Relaxed point defects in KAlS2O8 (P-3m1)

Each is one defect in a periodic cell, named by the atoms that it adds and removes. Nearby atoms may have rearranged, and its site needn't be the most stable one. Unless it was free, the lattice is the bulk crystal's, which may come from another functional.

One O vacancy (Al8K8O63S16), relaxed in r2SCAN:
95
Lattice="4.9828 8.6305 0 4.9828 -8.6305 0 0 17.2609 -15.1318" pbc="T T T"
K 4.955 8.718 -15.092
K 2.551 12.911 -15.105
K 7.385 12.926 -15.092
K 4.936 17.288 -15.112
O 7.223 15.967 -14.267
O 4.772 11.629 -14.218
O 2.223 15.915 -14.227
O 4.768 20.324 -14.227
S 7.57 15.767 -12.882
S 5.108 11.435 -12.786
S 2.582 15.742 -12.844
S 5.098 20.099 -12.844
O 5.364 9.902 -12.655
O 6.564 11.98 -12.655
O 3.922 7.744 -12.613
O 1.471 12.069 -12.565
O 2.74 14.268 -12.565
O 7.711 14.308 -12.613
O 3.918 16.363 -12.605
O 5.228 18.632 -12.605
O 6.568 16.346 -11.961
O 1.594 16.275 -11.895
O 4.142 20.688 -11.895
Al 5.009 8.663 -11.382
Al 7.459 12.907 -11.382
Al 4.999 17.251 -11.345
Al 2.238 13.092 -11.235
O 3.425 9.64 -10.797
O 5.821 13.79 -10.797
O 8.416 9.525 -10.684
O 5.763 5.303 -10.646
O 4.636 7.343 -10.051
O 6.07 9.493 -10.053
O 2.264 11.629 -10.106
O 7.271 11.573 -10.053
O 3.518 13.801 -10.106
O 8.416 13.89 -10.051
O 4.756 15.864 -10.088
O 6.079 18.156 -10.088
S 2.428 10.159 -9.85
S 4.873 14.394 -9.85
S 7.403 10.11 -9.785
S 4.74 5.894 -9.746
O 2.791 9.975 -8.467
O 5.214 14.172 -8.467
O 5.08 5.698 -8.361
O 7.728 9.922 -8.389
K 0.038 8.608 -7.586
K 5.028 8.652 -7.557
K 2.521 12.929 -7.551
K 7.479 12.896 -7.557
O 5.185 2.824 -6.789
O 7.621 7.044 -6.789
O 2.666 7.091 -6.804
O 5.138 11.418 -6.774
S 4.923 2.926 -5.37
S 2.429 7.228 -5.384
S 7.401 7.219 -5.37
S 4.909 11.55 -5.353
O 6.129 -0.661 -5.189
O 3.637 3.657 -5.17
O 6.125 7.968 -5.17
O 8.611 3.659 -5.143
O 3.511 -0.629 -4.769
O 4.791 1.589 -4.769
O 1.013 3.682 -4.715
O 5.994 3.673 -4.688
O 2.305 5.91 -4.739
O 7.29 5.918 -4.688
O 3.509 7.994 -4.739
O 4.792 10.227 -4.715
Al 4.994 -0.007 -3.814
Al 2.508 4.314 -3.782
Al 7.482 4.311 -3.753
Al 4.992 8.617 -3.782
O 5.187 -1.617 -2.897
O 6.485 0.632 -2.897
O 2.704 2.704 -2.856
O 3.998 4.935 -2.859
O 5.199 7.016 -2.859
O 6.484 9.252 -2.856
O 7.695 2.71 -2.82
O 8.975 4.927 -2.82
O 3.87 0.642 -2.438
O 1.377 4.974 -2.407
O 6.351 4.964 -2.374
O 3.855 9.266 -2.407
S 5.078 -2.915 -2.21
S 2.59 1.382 -2.218
S 7.554 1.375 -2.21
S 5.064 5.706 -2.195
O 4.85 -2.739 -0.795
O 2.373 1.507 -0.796
O 7.289 1.485 -0.795
O 4.8 5.859 -0.786

One interstitial H atom (Al8HK8O64S16, charge +1), loosely relaxed in r2SCAN:
97
Lattice="-4.9828 -8.6305 0 -9.9656 0 0 0 0 -15.1318" pbc="T T T"
K -9.922 -8.528 -15.123
H -4.977 -4.539 -14.992
O -4.876 -5.483 -14.521
O -2.513 -1.357 -14.403
O -7.257 -1.28 -14.37
O -9.88 -5.569 -14.311
S -5.03 -5.663 -12.998
S -7.525 -1.461 -12.971
S -2.539 -1.445 -12.967
S -10.033 -5.804 -12.896
O -4.862 -7.096 -12.825
O -9.956 -7.269 -12.667
O -7.568 -2.926 -12.696
O -6.384 -5.237 -12.648
O -2.263 -2.856 -12.581
O -8.883 -0.933 -12.649
O -11.374 -5.342 -12.461
O -3.878 -1.065 -12.456
O -1.524 -0.562 -12.361
O -4.016 -4.869 -12.34
O -9.008 -5.109 -12.11
O -6.529 -0.814 -12.112
Al -14.925 -8.597 -11.465
Al -7.483 -4.228 -11.371
Al -9.955 -8.605 -11.35
Al -12.387 -4.24 -11.325
O -5.88 -3.432 -10.758
O -13.371 -7.858 -10.731
O -8.379 -7.766 -10.644
O -5.996 -7.505 -10.378
O -10.856 -3.633 -10.438
O -11.043 -7.505 -10.26
O -3.54 -3.202 -10.257
O -8.509 -3.204 -10.197
O -10.056 -1.358 -10.207
O -12.597 -5.661 -10.122
O -7.403 -5.606 -10.117
O -4.983 -1.301 -10.03
S -12.429 -7.123 -9.873
S -7.331 -7.078 -9.88
S -4.911 -2.782 -9.858
S -9.866 -2.767 -9.776
O -12.642 -7.388 -8.478
O -7.444 -7.33 -8.469
O -5.145 -3.103 -8.481
O -9.986 -2.846 -8.345
K -9.966 -8.567 -7.573
K -7.484 -4.37 -7.536
K -2.506 -4.289 -7.541
K -0.043 -0.037 -7.515
O -9.928 -5.728 -6.704
O -4.923 -5.58 -6.73
O -2.672 -1.428 -6.71
O -7.266 -1.241 -6.637
S -10.07 -5.912 -5.281
S -5.041 -5.801 -5.314
S -7.523 -1.543 -5.257
S -2.606 -1.53 -5.274
O -7.448 -3.024 -5.068
O -9.946 -7.366 -4.975
O -4.813 -7.245 -5.035
O -11.422 -5.468 -4.85
O -6.414 -5.457 -4.858
O -2.286 -2.937 -4.903
O -8.897 -1.106 -4.893
O -3.923 -1.194 -4.676
O -1.581 -0.615 -4.74
O -4.072 -4.987 -4.563
O -9.063 -5.149 -4.533
O -6.557 -0.896 -4.356
Al -7.509 -4.379 -3.777
Al -0.027 -0.023 -3.809
Al -12.462 -4.393 -3.721
Al -5.015 -0.083 -3.642
O -13.438 -8.043 -2.855
O -5.939 -3.63 -2.926
O -8.458 -7.942 -2.825
O -10.923 -3.789 -2.765
O -6.08 -7.576 -2.682
O -8.578 -3.248 -2.686
O -10.222 -1.47 -2.623
O -11.077 -7.644 -2.539
O -12.616 -5.794 -2.469
O -3.568 -3.345 -2.541
O -7.58 -5.709 -2.449
S -7.404 -7.161 -2.159
S -9.927 -2.859 -2.211
O -5.051 -1.486 -2.244
S -12.449 -7.23 -2.13
S -4.927 -2.954 -2.12
O -9.953 -2.907 -0.765
O -12.587 -7.376 -0.705
O -7.446 -7.335 -0.729
O -5.089 -3.307 -0.694
K -9.993 -0.105 -0.071
K -12.17 -4.277 -0.027
K -7.71 -4.244 -0.045

One interstitial H atom (Al8HK8O64S16, charge -1), loosely relaxed in r2SCAN:
97
Lattice="-4.9828 -8.6305 0 -9.9656 0 0 0 0 -15.1318" pbc="T T T"
K -14.757 -8.587 -15.083
K -2.636 -4.267 -15.105
K -7.528 -4.136 -15.049
K -4.984 -0.015 -14.999
O -5.025 -5.758 -14.363
O -7.522 -1.396 -14.423
O -9.78 -5.72 -14.333
O -2.643 -1.633 -14.29
H -12.347 -8.518 -13.024
S -4.978 -5.756 -12.919
S -10.05 -5.726 -12.917
S -7.393 -1.27 -12.937
S -2.451 -1.348 -12.891
O -11.271 -4.896 -12.681
O -7.434 -2.918 -12.688
O -1.123 -0.714 -12.711
O -10.337 -7.112 -12.469
O -3.938 -4.793 -12.471
O -4.627 -7.116 -12.432
O -6.277 -5.352 -12.363
O -5.93 -1.188 -12.377
O -3.464 -0.377 -12.425
O -8.941 -5.175 -12.136
O -2.518 -2.567 -12.072
O -8.646 -1.096 -12.037
Al -12.454 -4.316 -11.356
Al -7.46 -4.159 -11.424
Al -9.959 -0.045 -11.356
Al -4.973 -0.019 -11.365
O -6.501 -7.776 -10.611
O -12.445 -6.065 -10.617
O -6.007 -3.397 -10.432
O -11.461 -8.233 -10.268
O -8.885 -7.52 -10.278
O -10.99 -3.864 -10.235
O -8.656 -3.258 -10.233
O -10.374 -1.524 -10.173
O -4.536 -1.483 -10.16
O -13.837 -7.931 -10.002
O -7.429 -5.613 -10.047
O -3.662 -3.737 -10.015
S -12.508 -7.289 -9.81
S -7.537 -7.077 -9.832
S -9.989 -2.89 -9.732
S -4.843 -2.868 -9.725
O -7.399 -7.353 -8.418
O -12.335 -7.014 -8.405
O -9.976 -2.931 -8.284
O -5.051 -2.882 -8.294
K -5.012 -0.021 -7.698
K -12.324 -4.357 -7.604
K -7.403 -4.28 -7.638
K -0.139 -0.097 -7.618
O -10.074 -6.01 -6.712
O -5.147 -6.02 -6.701
O -2.385 -1.653 -6.725
O -7.381 -1.604 -6.731
S -4.953 -5.652 -5.326
S -9.914 -5.648 -5.331
S -7.538 -1.299 -5.334
S -2.557 -1.32 -5.337
O -8.62 -4.922 -5.172
O -3.645 -4.941 -5.196
O -3.852 -0.594 -5.176
O -8.833 -0.579 -5.149
O -10.991 -4.701 -4.929
O -6.007 -4.693 -4.9
O -6.465 -0.369 -4.897
O -1.487 -0.385 -4.902
O -7.534 -2.508 -4.499
O -2.562 -2.515 -4.482
O -9.923 -6.817 -4.443
O -4.951 -6.82 -4.434
Al -9.971 -8.624 -3.795
Al -5 -8.621 -3.783
Al -7.488 -4.312 -3.798
Al -2.506 -4.322 -3.825
O -12.41 -6.124 -3.173
O -5.034 -1.801 -3.167
O -7.437 -6.113 -3.135
O -10.033 -1.794 -3.149
O -13.491 -8.232 -2.669
O -8.499 -8.246 -2.702
O -8.97 -3.918 -2.715
O -3.994 -3.946 -2.743
O -11.339 -3.705 -2.46
O -11.119 -8.025 -2.429
O -6.139 -8.02 -2.419
O -6.354 -3.685 -2.445
S -12.409 -7.29 -2.277
S -7.44 -7.298 -2.261
S -10.042 -2.984 -2.283
S -5.043 -2.987 -2.3
O -7.62 -6.957 -0.881
O -12.565 -6.911 -0.899
O -9.885 -2.647 -0.898
O -4.847 -2.65 -0.919

One Al vacancy (Al7K8O64S16, net moment 1 μB), relaxed in r2SCAN:
95
Lattice="4.9828 8.6305 0 4.9828 -8.6305 0 0 17.2609 -15.1318" pbc="T T T"
K 4.942 17.363 -15.075
K 4.935 9.147 -14.864
O 4.88 12.05 -14.554
O 5.005 20.133 -14.415
O 7.693 15.518 -14.121
O 2.362 15.995 -14.13
S 4.957 12.057 -13.098
S 4.984 20.176 -12.968
O 6.249 12.772 -12.748
S 2.526 15.918 -12.709
S 7.634 15.928 -12.725
O 3.823 12.936 -12.586
O 3.808 8.172 -12.476
O 4.903 10.75 -12.507
O 1.32 12.025 -12.473
O 8.898 12.476 -12.523
O 6.383 16.729 -12.533
O 4.705 18.8 -12.451
O 6.644 8.601 -12.288
O 3.892 16.188 -12.263
O 1.948 14.744 -12.08
O 7.624 14.796 -11.791
Al 7.463 12.99 -11.363
Al 2.496 12.981 -11.277
Al 5.135 17.304 -11.316
O 7.282 11.048 -10.958
O 6.429 8.712 -10.846
O 1.268 9.764 -10.352
O 3.039 11.406 -10.426
O 3.584 9.05 -10.179
S 7.373 9.848 -10.161
O 6.014 13.416 -10.179
O 3.667 14.053 -10.168
O 5.391 15.782 -10.172
O 3.745 17.896 -10.151
O 4.875 6.578 -10.057
O 1.123 13.11 -10.043
O 8.657 13.082 -9.941
S 2.626 10.11 -9.841
S 5.028 14.413 -9.686
S 4.906 5.246 -9.523
O 6.806 9.898 -8.853
O 2.56 10.206 -8.386
O 5.034 14.419 -8.238
O 4.956 5.192 -8.068
K 4.873 8.171 -7.767
K 0.178 8.566 -7.581
K 2.615 12.953 -7.553
K 7.364 12.866 -7.44
O 7.358 7.042 -6.793
O 2.466 7.143 -6.792
O 4.984 11.47 -6.769
O 4.779 2.51 -6.676
S 7.474 7.309 -5.376
S 4.963 2.922 -5.305
S 2.452 7.182 -5.343
S 4.945 11.489 -5.326
O 6.273 3.638 -5.165
O 3.777 -0.587 -5.147
O 6.435 -0.439 -4.893
O 3.887 3.876 -4.91
O 8.921 3.863 -4.872
O 6.37 8.211 -4.947
O 1.298 3.25 -4.8
O 2.084 5.839 -4.82
O 3.793 7.565 -4.844
O 4.567 10.157 -4.799
O 7.443 6.068 -4.578
O 4.948 1.77 -4.385
Al 4.948 -0.007 -3.774
Al 7.439 4.304 -3.805
Al 4.961 8.624 -3.769
Al 2.461 4.314 -3.742
O 4.947 -1.783 -3.16
O 7.445 2.536 -3.029
O 2.84 2.782 -2.67
O 5.956 4.74 -2.743
O 3.623 5.377 -2.675
O 5.353 7.086 -2.75
O 6.118 9.682 -2.682
O 6.019 -3.864 -2.571
O 3.476 0.428 -2.644
O 3.547 9.043 -2.596
O 6.137 0.571 -2.414
O 8.6 4.955 -2.441
S 4.901 -2.932 -2.236
S 7.418 1.318 -2.201
S 2.476 1.427 -2.173
S 4.991 5.751 -2.219
O 4.992 -2.517 -0.858
O 7.524 1.62 -0.788
O 5.035 5.758 -0.777
O 2.463 1.441 -0.723
K 2.556 4.351 -0.092
K 7.342 4.339 -0.01
